Relaxed point defects in HfAu3 (I4/mmm)

Each is one defect in a periodic cell, named by the atoms that it adds and removes. Nearby atoms may have rearranged, and its site needn't be the most stable one. Unless it was free, the lattice is the bulk crystal's, which may come from another functional.

One Hf vacancy (Au36Hf11), relaxed in r2SCAN:
47
Lattice="-4.3228 4.3228 -7.7222 -6.4842 -6.4842 -3.8611 -6.4842 6.4842 3.8611" pbc="T T T"
Au -10.812 -0.053 -9.728
Hf -8.657 0.01 -7.776
Au -10.809 -2.14 -7.733
Hf -12.958 -0.006 -7.744
Au -15.073 2.121 -7.71
Au -6.534 2.133 -7.721
Au -10.822 2.16 -7.744
Hf -8.635 4.329 -7.711
Au -4.301 2.272 -5.878
Au -6.423 4.338 -5.864
Au -8.661 -2.142 -5.808
Au -10.804 0.011 -5.79
Au -6.511 -0.018 -5.805
Au -12.947 2.159 -5.771
Au -8.691 2.158 -5.789
Au -15.162 4.321 -5.84
Au -10.818 4.314 -5.76
Au -12.946 6.453 -5.773
Au -8.654 6.481 -5.78
Hf -6.486 -2.197 -3.891
Au -4.321 0.053 -3.903
Hf -6.461 2.183 -3.94
Hf -2.161 2.161 -3.861
Au -8.625 4.314 -3.88
Au -8.667 0.009 -3.843
Hf -10.83 2.14 -3.782
Au -12.97 4.27 -3.819
Hf -10.806 6.52 -3.831
Au -6.473 0.009 -1.962
Au -4.344 2.164 -1.951
Au -8.637 -2.158 -1.942
Au -4.346 -2.13 -1.949
Au -10.869 -0.015 -1.858
Au -2.13 0.002 -1.882
Au -8.6 2.165 -1.933
Au -10.78 4.341 -1.917
Au -6.487 4.312 -1.932
Au -8.631 6.465 -1.914
Au -12.99 2.05 -1.844
Hf -8.656 -0.006 -0.011
Au -10.757 2.19 -0.002
Au -6.47 2.162 0.022
Au -2.218 2.202 -0.012
Hf -4.333 4.329 0.021
Au -6.483 6.463 0.011
Hf -8.634 4.313 0.054
Au -6.479 4.376 2.006

One Au vacancy (Au35Hf12), relaxed in r2SCAN:
47
Lattice="-4.3228 4.3228 -7.7222 -6.4842 -6.4842 -3.8611 -6.4842 6.4842 3.8611" pbc="T T T"
Au -10.814 -0.104 -9.592
Hf -8.646 0.01 -7.738
Au -10.793 2.108 -7.709
Au -6.474 2.166 -7.694
Hf -12.974 4.321 -7.669
Au -8.737 -2.156 -5.858
Au -10.804 -0.116 -5.866
Au -6.494 -0.021 -5.787
Au -12.979 2.145 -5.794
Au -8.636 2.182 -5.796
Au -10.788 4.333 -5.776
Au -12.947 6.51 -5.797
Au -8.658 6.469 -5.789
Au -4.326 2.277 -5.717
Au -15.25 4.321 -5.722
Au -6.393 4.318 -5.726
Hf -6.487 -2.179 -3.854
Au -8.656 -0.004 -3.889
Au -4.337 0.053 -3.874
Hf -10.81 2.151 -3.901
Hf -2.162 2.162 -3.851
Au -13.019 4.33 -3.894
Hf -6.483 6.483 -3.871
Au -8.667 8.664 -3.873
Hf -10.801 -2.159 -3.825
Au -12.947 -0.018 -3.85
Hf -6.484 2.151 -3.845
Au -8.595 4.316 -3.828
Hf -10.804 6.495 -3.821
Au -4.315 2.266 -1.992
Au -6.364 4.325 -2
Au -8.633 -2.152 -1.924
Au -4.309 -2.133 -1.95
Au -10.785 0.027 -1.924
Au -6.498 -0.028 -1.911
Au -2.174 -0.01 -1.937
Au -8.667 2.135 -1.925
Au -12.956 2.176 -1.933
Au -10.826 4.313 -1.946
Au -8.635 6.501 -1.928
Hf -8.64 4.324 -0.053
Hf -4.32 0.018 -0.007
Au -10.812 2.165 0.042
Au -6.479 2.158 -0.042
Au -2.161 2.161 0
Au -6.506 4.296 1.924
Hf -6.49 6.482 3.825
